Relaxed structures: Pm-3m YPt3(111) on Cmcm Zr3AlN(001)

4 cells of YPt3(111) on 6 of Zr3AlN(001), with [1-21] along [100]; the film is strained by +0.7% and −0.3% in the plane and +0.0% along its normal. The learned potential PET-MAD placed the film on the substrate, for up to three pairs of terminations. DFT then relaxed up to 6 Å on each side of the interface, with the rest of the substrate held and the rest of the film rigid, and the same atoms of each slab alone.

The interface (18 Al, 18 N, 60 Pt, 20 Y and 54 Zr atoms), relaxed in r2SCAN+rVV10:
170
Lattice="10.0835 0 0 0 11.5269 0 0 0 38.4" pbc="T T F"
Zr -0.001 4.277 7.465
Zr 3.36 4.277 7.465
Zr 6.721 4.277 7.465
Zr 1.68 10.04 7.465
Zr 5.041 10.04 7.465
Zr 8.402 10.04 7.465
N 1.675 5.654 7.697
N 5.036 5.654 7.697
N 8.397 5.654 7.697
N 3.355 11.417 7.697
N 6.717 11.417 7.697
N 10.078 11.417 7.697
Zr 1.678 1.387 8.149
Zr 5.039 1.387 8.149
Zr 8.4 1.387 8.149
Zr 3.358 7.151 8.149
Zr 6.719 7.151 8.149
Zr 10.081 7.151 8.149
Al 0.002 2.875 9.968
Al 3.363 2.875 9.968
Al 6.724 2.875 9.968
Zr 1.681 5.211 10.024
Zr 5.043 5.211 10.024
Zr 8.404 5.211 10.024
Al 1.682 8.638 9.968
Al 5.043 8.638 9.968
Al 8.405 8.638 9.968
Zr 0.001 10.974 10.024
Zr 3.362 10.974 10.024
Zr 6.723 10.974 10.024
Zr 1.68 1.462 11.854
Zr 5.041 1.462 11.854
Zr 8.402 1.462 11.854
Zr -0.001 7.225 11.854
Zr 3.36 7.225 11.854
Zr 6.721 7.225 11.854
N 0 0 12.24
N 3.361 0 12.24
N 6.722 0 12.24
N 1.681 5.763 12.24
N 5.042 5.763 12.24
N 8.403 5.763 12.24
Zr 0 4.301 12.622
Zr 3.361 4.301 12.622
Zr 6.722 4.301 12.622
Zr 1.681 10.064 12.622
Zr 5.042 10.064 12.622
Zr 8.403 10.064 12.622
Zr 6.71 0.486 14.483
Zr 10.081 0.522 14.462
Zr 3.371 0.551 14.488
Al 8.383 2.849 14.479
Al 1.665 2.857 14.487
Al 5.081 2.858 14.503
Zr 5.052 6.244 14.493
Zr 1.69 6.268 14.471
Zr 8.395 6.302 14.486
Al 0.02 8.608 14.465
Al 3.384 8.6 14.474
Al 6.681 8.606 14.5
Zr 8.412 10.021 16.337
Zr 1.71 10.114 16.319
Zr 3.35 4.265 16.379
Zr 10.052 4.341 16.367
Zr 5.002 10.058 16.44
Zr 6.78 4.294 16.452
N 3.359 0.04 16.721
N 5.077 5.728 16.709
N 1.666 5.758 16.691
N 0.019 11.525 16.669
N 6.694 11.487 16.707
N 8.408 5.79 16.756
Zr 8.378 1.404 17.033
Zr 3.393 7.192 17.048
Zr 0.027 7.281 17.046
Zr 1.644 1.543 17.096
Zr 5.07 1.49 17.114
Zr 6.724 7.241 17.138
Al 9.78 3.003 18.789
Zr 4.919 5.088 18.823
Al 1.891 8.729 18.779
Zr 6.835 10.811 18.841
Zr 1.677 5.263 18.931
Zr 10.082 10.917 18.869
Zr 3.283 11.283 19
Al 6.925 2.83 19.109
Al 4.867 8.62 19.148
Zr 8.517 5.559 19.192
Al 8.539 8.505 19.162
Al 3.348 2.77 19.338
Pt 8.577 1.217 20.132
Pt 3.217 7.162 20.253
Pt 5.463 3.278 21.029
Pt 6.078 9.042 21.21
Pt 8.492 10.18 21.191
Pt 8.071 3.918 21.251
Pt 3.074 4.579 21.253
Pt 0.545 5.704 21.299
Pt 3.464 10.026 21.264
Pt 1.011 11.425 21.282
Pt 3.267 1.372 21.354
Pt 8.319 7.368 21.352
Y 5.95 0.442 21.527
Y 0.764 2.797 21.485
Y 5.817 6.128 21.487
Y 0.824 8.554 21.495
Y 9.196 0.122 23.639
Pt 4.165 0.058 23.721
Y 4.108 2.98 23.702
Pt 9.152 2.97 23.734
Pt 1.586 4.406 23.703
Pt 6.604 4.408 23.665
Pt 4.097 5.84 23.699
Y 9.121 5.82 23.717
Pt 6.67 7.333 23.746
Y 4.166 8.698 23.68
Pt 9.19 8.763 23.734
Pt 1.652 10.136 23.733
Pt 6.69 10.224 23.714
Pt 1.635 1.495 23.766
Pt 6.679 1.603 23.803
Pt 1.62 7.226 23.766
Y 2.467 0.093 26.081
Pt 7.51 0.094 26.082
Pt 4.988 1.533 26.08
Pt 10.029 1.533 26.081
Pt 2.468 2.976 26.082
Y 7.508 2.975 26.081
Pt 4.987 4.415 26.081
Pt 10.03 4.415 26.08
Y 2.467 5.857 26.081
Pt 7.51 5.858 26.082
Pt 4.988 7.297 26.08
Pt 10.029 7.296 26.081
Pt 2.468 8.739 26.082
Y 7.508 8.739 26.081
Pt 4.987 10.178 26.081
Pt 10.03 10.179 26.08
Pt 0.766 0.095 28.427
Y 5.835 0.095 28.419
Pt 8.367 1.518 28.427
Pt 3.324 1.553 28.428
Y 0.793 2.977 28.419
Pt 5.808 2.977 28.427
Pt 3.326 4.4 28.427
Pt 8.365 4.435 28.428
Pt 0.766 5.859 28.427
Y 5.835 5.858 28.419
Pt 3.324 7.317 28.428
Pt 8.367 7.282 28.427
Y 0.793 8.74 28.419
Pt 5.808 8.74 28.427
Pt 3.326 10.163 28.427
Pt 8.365 10.198 28.428
Pt 4.178 0.096 30.729
Pt 1.635 1.55 30.727
Pt 6.677 1.528 30.729
Pt 9.22 2.978 30.729
Pt 1.635 4.409 30.729
Pt 6.676 4.431 30.727
Pt 4.178 5.86 30.729
Pt 1.635 7.313 30.727
Pt 6.677 7.291 30.729
Pt 9.22 8.742 30.729
Pt 1.635 10.173 30.729
Pt 6.676 10.195 30.727
Y 9.201 0.098 30.952
Y 4.159 2.98 30.952
Y 9.201 5.861 30.952
Y 4.159 8.743 30.952

The strained slab of Pm-3m YPt3(111) alone (60 Pt and 20 Y atoms), relaxed in r2SCAN+rVV10:
80
Lattice="10.0835 0 0 0 11.5269 0 0 0 23.04" pbc="T T F"
Y 5.804 0.124 6.685
Y 0.762 3.005 6.685
Y 5.804 5.887 6.685
Y 0.762 8.769 6.685
Pt 0.747 0.123 6.893
Pt 3.287 1.574 6.893
Pt 8.329 1.554 6.892
Pt 5.788 3.005 6.893
Pt 3.287 4.436 6.892
Pt 8.328 4.456 6.893
Pt 0.747 5.887 6.893
Pt 3.287 7.338 6.893
Pt 8.329 7.318 6.892
Pt 5.788 8.769 6.893
Pt 3.287 10.199 6.892
Pt 8.328 10.219 6.893
Pt 4.165 0.123 9.171
Y 9.183 0.123 9.177
Pt 1.611 1.578 9.171
Pt 6.653 1.55 9.17
Y 4.141 3.005 9.177
Pt 9.207 3.005 9.171
Pt 1.612 4.432 9.17
Pt 6.653 4.46 9.171
Pt 4.165 5.886 9.171
Y 9.183 5.886 9.177
Pt 1.611 7.342 9.171
Pt 6.653 7.314 9.17
Y 4.141 8.768 9.177
Pt 9.207 8.768 9.171
Pt 1.612 10.195 9.17
Pt 6.653 10.223 9.171
Y 2.47 0.123 11.519
Pt 7.513 0.124 11.52
Pt 4.992 1.563 11.519
Pt 10.033 1.563 11.52
Pt 2.472 3.006 11.52
Y 7.512 3.005 11.519
Pt 4.991 4.444 11.52
Pt 10.034 4.445 11.519
Y 2.47 5.887 11.519
Pt 7.513 5.888 11.52
Pt 4.992 7.327 11.519
Pt 10.033 7.326 11.52
Pt 2.472 8.769 11.52
Y 7.512 8.768 11.519
Pt 4.991 10.208 11.52
Pt 10.034 10.208 11.519
Pt 0.77 0.125 13.866
Y 5.839 0.125 13.858
Pt 8.371 1.548 13.866
Pt 3.328 1.583 13.867
Y 0.797 3.006 13.858
Pt 5.812 3.006 13.866
Pt 3.33 4.43 13.866
Pt 8.369 4.465 13.867
Pt 0.77 5.888 13.866
Y 5.839 5.888 13.858
Pt 3.328 7.346 13.867
Pt 8.371 7.311 13.866
Y 0.797 8.77 13.858
Pt 5.812 8.77 13.866
Pt 3.33 10.193 13.866
Pt 8.369 10.228 13.867
Pt 4.181 0.126 16.168
Pt 1.638 1.579 16.165
Pt 6.68 1.557 16.168
Pt 9.223 3.008 16.168
Pt 1.639 4.439 16.168
Pt 6.68 4.461 16.165
Pt 4.181 5.89 16.168
Pt 1.638 7.343 16.165
Pt 6.68 7.321 16.168
Pt 9.223 8.771 16.168
Pt 1.639 10.203 16.168
Pt 6.68 10.225 16.165
Y 9.204 0.128 16.391
Y 4.163 3.009 16.391
Y 9.204 5.891 16.391
Y 4.163 8.773 16.391

The interface (18 Al, 18 N, 60 Pt, 20 Y and 54 Zr atoms), relaxed in r2SCAN+rVV10:
170
Lattice="10.0835 0 0 0 11.5269 0 0 0 38.4" pbc="T T F"
Al 0 2.862 7.359
Al 3.361 2.862 7.359
Al 6.722 2.862 7.359
Al 1.68 8.626 7.359
Al 5.041 8.626 7.359
Al 8.402 8.626 7.359
Zr 1.677 5.264 7.572
Zr 5.038 5.264 7.572
Zr 8.399 5.264 7.572
Zr 3.358 11.027 7.572
Zr 6.719 11.027 7.572
Zr 10.08 11.027 7.572
Zr 1.678 1.478 9.303
Zr 5.039 1.478 9.303
Zr 8.401 1.478 9.303
Zr 3.359 7.241 9.303
Zr 6.72 7.241 9.303
Zr 10.081 7.241 9.303
N 1.678 5.746 9.707
N 5.039 5.746 9.707
N 8.4 5.746 9.707
N 3.358 11.509 9.707
N 6.72 11.509 9.707
N 10.081 11.509 9.707
Zr 3.359 4.288 10.064
Zr 6.72 4.288 10.064
Zr 10.081 4.288 10.064
Zr 1.678 10.052 10.064
Zr 5.04 10.052 10.064
Zr 8.401 10.052 10.064
Zr 0 0.529 11.914
Zr 3.361 0.529 11.914
Zr 6.722 0.529 11.914
Al 1.68 2.848 11.933
Al 5.042 2.848 11.933
Al 8.403 2.848 11.933
Zr 1.681 6.293 11.914
Zr 5.042 6.293 11.914
Zr 8.403 6.293 11.914
Al 0 8.612 11.933
Al 3.361 8.612 11.933
Al 6.722 8.612 11.933
Zr 0 4.301 13.775
Zr 3.361 4.301 13.775
Zr 6.722 4.301 13.775
Zr 1.681 10.064 13.775
Zr 5.042 10.064 13.775
Zr 8.403 10.064 13.775
N 0 0 14.156
N 3.361 0 14.156
N 6.722 0 14.156
N 1.681 5.763 14.156
N 5.042 5.763 14.156
N 8.403 5.763 14.156
Zr 1.678 1.454 14.546
Zr 3.366 7.221 14.546
Zr 5.037 1.462 14.553
Zr 8.401 1.464 14.571
Zr 0 7.223 14.564
Zr 6.724 7.216 14.56
Zr 1.704 5.214 16.322
Zr 5.056 5.208 16.391
Zr 8.416 5.206 16.422
Zr 3.356 11.018 16.387
Zr 6.698 11.012 16.366
Zr 10.062 11.026 16.431
Al 0.002 2.832 16.488
Al 3.374 2.832 16.503
Al 6.7 2.852 16.515
Al 5.019 8.639 16.487
Al 8.412 8.637 16.466
Al 1.694 8.651 16.463
N 1.69 5.756 18.35
Zr 6.719 7.095 18.401
Zr 0.072 7.231 18.438
Zr 8.331 1.47 18.506
N 5.066 5.71 18.453
N 3.298 11.476 18.467
N 6.706 11.499 18.461
Zr 1.689 1.393 18.582
Zr 5.004 1.486 18.649
Zr 3.344 7.242 18.584
N 8.543 5.71 18.681
N 9.988 11.508 18.681
Zr 0.146 4.287 18.99
Zr 3.353 4.411 18.975
Zr 8.294 10.017 19.045
Zr 5.037 10.206 19.026
Zr 1.623 10.015 19.12
Zr 6.881 4.286 19.518
Pt 6.895 8.11 20.736
Pt 6.828 1.841 21.036
Pt 1.657 7.7 21.001
Pt 3.841 6.077 21.131
Pt 1.875 1.924 21.153
Pt 9.258 3.216 21.182
Pt 9.534 9.111 21.249
Pt 4.458 0.33 21.381
Y 9.53 0.419 21.432
Pt 1.566 4.599 21.351
Pt 6.881 10.641 21.441
Y 9.144 6.213 21.453
Pt 1.951 10.539 21.578
Y 4.365 3.205 21.653
Pt 6.318 5.627 21.665
Y 4.294 8.855 21.67
Y 7.626 3.33 23.629
Pt 7.706 0.466 23.742
Y 2.56 6.186 23.713
Pt 0.1 7.627 23.739
Y 7.679 9.075 23.713
Y 2.642 0.48 23.813
Pt 5.192 1.819 23.841
Pt 0.09 1.897 23.757
Pt 2.579 3.316 23.823
Pt 0.055 4.742 23.754
Pt 0.103 10.509 23.794
Pt 5.154 10.487 23.833
Pt 5.098 4.718 23.893
Pt 7.712 6.205 23.881
Pt 5.167 7.553 23.878
Pt 2.603 9.047 23.854
Pt 0.954 0.414 26.157
Y 5.995 0.413 26.156
Pt 3.474 1.852 26.157
Pt 8.516 1.853 26.155
Y 0.953 3.295 26.156
Pt 5.996 3.295 26.157
Pt 3.474 4.734 26.155
Pt 8.515 4.734 26.157
Pt 0.954 6.177 26.157
Y 5.995 6.176 26.156
Pt 3.474 7.616 26.157
Pt 8.516 7.616 26.155
Y 0.953 9.058 26.156
Pt 5.996 9.059 26.157
Pt 3.474 10.498 26.155
Pt 8.515 10.498 26.157
Pt 4.294 0.414 28.502
Y 9.363 0.414 28.494
Pt 1.812 1.838 28.503
Pt 6.852 1.873 28.504
Y 4.321 3.296 28.494
Pt 9.336 3.296 28.502
Pt 6.854 4.719 28.503
Pt 1.81 4.754 28.504
Pt 4.294 6.178 28.502
Y 9.363 6.178 28.494
Pt 1.812 7.601 28.503
Pt 6.852 7.636 28.504
Y 4.321 9.059 28.494
Pt 9.336 9.06 28.502
Pt 1.81 10.518 28.504
Pt 6.854 10.483 28.503
Pt 7.706 0.416 30.804
Pt 0.121 1.847 30.804
Pt 5.163 1.869 30.802
Pt 2.664 3.297 30.804
Pt 5.163 4.729 30.804
Pt 0.121 4.751 30.802
Pt 7.706 6.179 30.804
Pt 0.121 7.61 30.804
Pt 5.163 7.632 30.802
Pt 2.664 9.061 30.804
Pt 0.121 10.514 30.802
Pt 5.163 10.492 30.804
Y 2.645 0.417 31.027
Y 7.687 3.299 31.027
Y 2.645 6.181 31.027
Y 7.687 9.062 31.027
